Relaxed structures from a DFT study of a recoiling Mg atom in MgO (Fm-3m); bonded to 6 O, 184-atom cell at 0 K, 37° from pointing at a bonded neighbour, on a line that passes 1.1 Å from the O atom 3.5 Å ahead

They can include metastable forms, forms that only their symmetry keeps from distorting, and reference structures, such as a clean host or a free molecule. Many lattices were held, and may come from another functional. Learned potentials proposed many of the starting structures, and made any amorphous part.

A supercell after a recoil (92 Mg and 92 O atoms), relaxed in r2SCAN:
184
Lattice="-10.4877 4.1951 6.2926 2.0975 2.0975 12.5853 0 12.5853 4.1951" pbc="T T T"
Mg 0.044 2.041 2.029
O -2.001 2.143 2.159
Mg -1.986 2.127 4.247
Mg 0.132 4.077 4.212
Mg -4.049 4.235 4.223
O -1.962 4.253 4.247
O 0.134 2.105 4.27
O -4.079 2.158 4.263
O -4.113 6.346 4.265
Mg -2.119 6.367 4.26
O -2.058 8.508 4.264
Mg 0.106 8.552 4.252
O 0.125 10.472 4.273
O -0.276 6.719 4.658
Mg -6.036 4.125 6.216
O -4.046 4.244 6.347
Mg -1.958 4.261 6.346
O 0.125 4.255 6.33
Mg -6.167 8.45 6.348
Mg 0.016 10.528 6.319
Mg -4.074 10.56 6.333
Mg -1.985 12.629 6.291
Mg 0.116 2.14 6.373
O -1.972 2.156 6.356
O -8.092 4.322 6.396
O -6.123 6.35 6.411
Mg -4.05 6.359 6.377
O -2.034 6.353 6.431
O -4.085 8.448 6.377
Mg -1.98 8.452 6.35
O 0.106 8.489 6.446
O -2.017 10.541 6.371
O -4.107 12.644 6.374
Mg 0.11 6.358 6.5
O 0.014 12.596 6.531
Mg -7.364 5.553 7.642
O 0.111 2.149 8.433
Mg 0.111 4.222 8.45
O -10.342 8.337 8.373
Mg -8.263 8.468 8.431
O -8.179 10.528 8.363
Mg -6.134 10.564 8.424
Mg -6.179 14.715 8.429
Mg -4.021 4.243 8.46
O -1.965 4.246 8.451
O -6.126 4.321 8.46
O 0.126 6.348 8.491
O -3.94 6.369 8.508
Mg -1.941 6.358 8.487
O -6.104 8.491 8.472
Mg -3.975 8.537 8.454
O -1.956 8.474 8.482
Mg 0.119 8.478 8.481
O 0.128 10.55 8.497
O -4.061 10.564 8.464
Mg -1.964 10.573 8.462
Mg -8.276 12.631 8.455
O -6.169 12.644 8.457
Mg -4.07 12.647 8.451
O -2.012 12.644 8.498
Mg 0.053 12.633 8.525
Mg -5.765 6.611 8.744
O -9.938 10.109 10.129
O 0.089 4.247 10.524
O -8.164 8.341 10.522
Mg -8.115 10.543 10.531
O -8.264 12.611 10.544
O -6.161 14.722 10.549
Mg -8.329 14.78 10.541
Mg -6.156 4.243 10.562
Mg -1.962 4.229 10.558
O -4.065 4.256 10.551
Mg -8.248 6.305 10.587
O -6.095 6.348 10.623
Mg -3.966 6.338 10.648
Mg 0.125 6.343 10.567
O -1.948 6.354 10.576
O -4.058 8.445 10.561
Mg -6.137 8.483 10.616
Mg -1.956 8.46 10.569
O 0.125 8.453 10.563
O -1.975 10.549 10.571
Mg 0.12 10.546 10.576
O -6.125 10.551 10.561
Mg -4.054 10.562 10.565
O -4.075 12.646 10.567
Mg -1.983 12.642 10.575
O 0.12 12.635 10.576
Mg -6.165 12.659 10.553
Mg -4.04 14.714 10.552
Mg 0.118 4.176 12.626
O -2.001 4.265 12.647
O -8.26 6.332 12.641
O 0.098 6.379 12.647
Mg -8.277 8.443 12.625
Mg 0.103 8.458 12.647
O -8.273 10.539 12.627
Mg -8.3 12.622 12.639
O -6.174 12.642 12.647
Mg -6.17 14.728 12.642
O -4.085 14.749 12.643
Mg -4.071 4.246 12.66
Mg -6.151 6.343 12.675
Mg -1.95 6.342 12.671
O -4.05 6.354 12.673
O -6.159 8.457 12.656
Mg -4.056 8.456 12.665
O -1.976 8.457 12.655
O -4.069 10.549 12.654
O 0.124 10.543 12.661
Mg -6.156 10.56 12.667
Mg -1.971 10.557 12.664
Mg -4.071 12.646 12.658
O -1.98 12.643 12.656
Mg 0.13 12.65 12.671
O -8.273 14.663 12.655
Mg -1.962 14.735 12.661
Mg -8.61 16.518 12.81
O -4.08 4.248 14.747
Mg -1.978 4.239 14.735
Mg -8.273 6.337 14.712
O -6.153 6.343 14.723
Mg -4.071 6.345 14.747
Mg 0.143 6.331 14.73
Mg -6.182 8.438 14.713
O -4.069 8.45 14.739
O -8.285 8.46 14.698
Mg -1.98 8.452 14.734
Mg -8.264 10.539 14.747
Mg -4.065 10.548 14.741
O -1.982 10.544 14.744
O -6.167 10.555 14.728
O -4.083 12.643 14.74
O 0.123 12.648 14.743
Mg -6.17 12.65 14.731
O -6.175 14.748 14.732
Mg -4.071 14.739 14.742
O -2.003 14.737 14.727
O -1.967 6.353 14.752
O 0.135 8.442 14.757
Mg 0.128 10.561 14.771
O -8.261 12.631 14.754
Mg -1.968 12.655 14.755
Mg -8.273 14.685 14.798
Mg 0.173 14.73 14.811
O -8.261 16.8 14.765
O -8.265 6.361 16.686
O -6.181 8.452 16.734
Mg -6.238 6.338 16.845
O -4.059 6.345 16.815
Mg -8.37 8.381 16.781
Mg -4.076 8.443 16.816
O -4.085 10.532 16.84
O -8.264 10.551 16.815
Mg -6.173 10.586 16.777
Mg -1.991 10.583 16.843
Mg -8.271 12.637 16.839
Mg -4.072 12.648 16.831
O -2.02 12.644 16.836
O -6.166 12.652 16.826
Mg 0.149 12.722 16.838
Mg -6.168 14.745 16.845
O -4.092 14.744 16.837
Mg -2.015 14.737 16.836
O -0.048 14.74 16.842
O -6.167 16.834 16.839
O -8.262 14.73 16.852
Mg -8.268 16.821 16.861
Mg -6.52 8.566 18.589
O -8.38 8.572 18.852
O -6.167 10.531 18.888
Mg -8.328 10.564 18.909
O -8.264 12.641 18.902
Mg -6.144 12.648 18.907
O -4.063 12.636 18.919
O -6.169 14.742 18.937
Mg -4.077 14.739 18.939
Mg -8.266 14.76 18.947
O -8.263 16.82 18.929
Mg -6.18 16.838 18.948
Mg -8.258 12.636 20.89
O -8.263 14.709 21.037
O -6.168 16.845 21.051
Mg -8.276 16.922 21.096
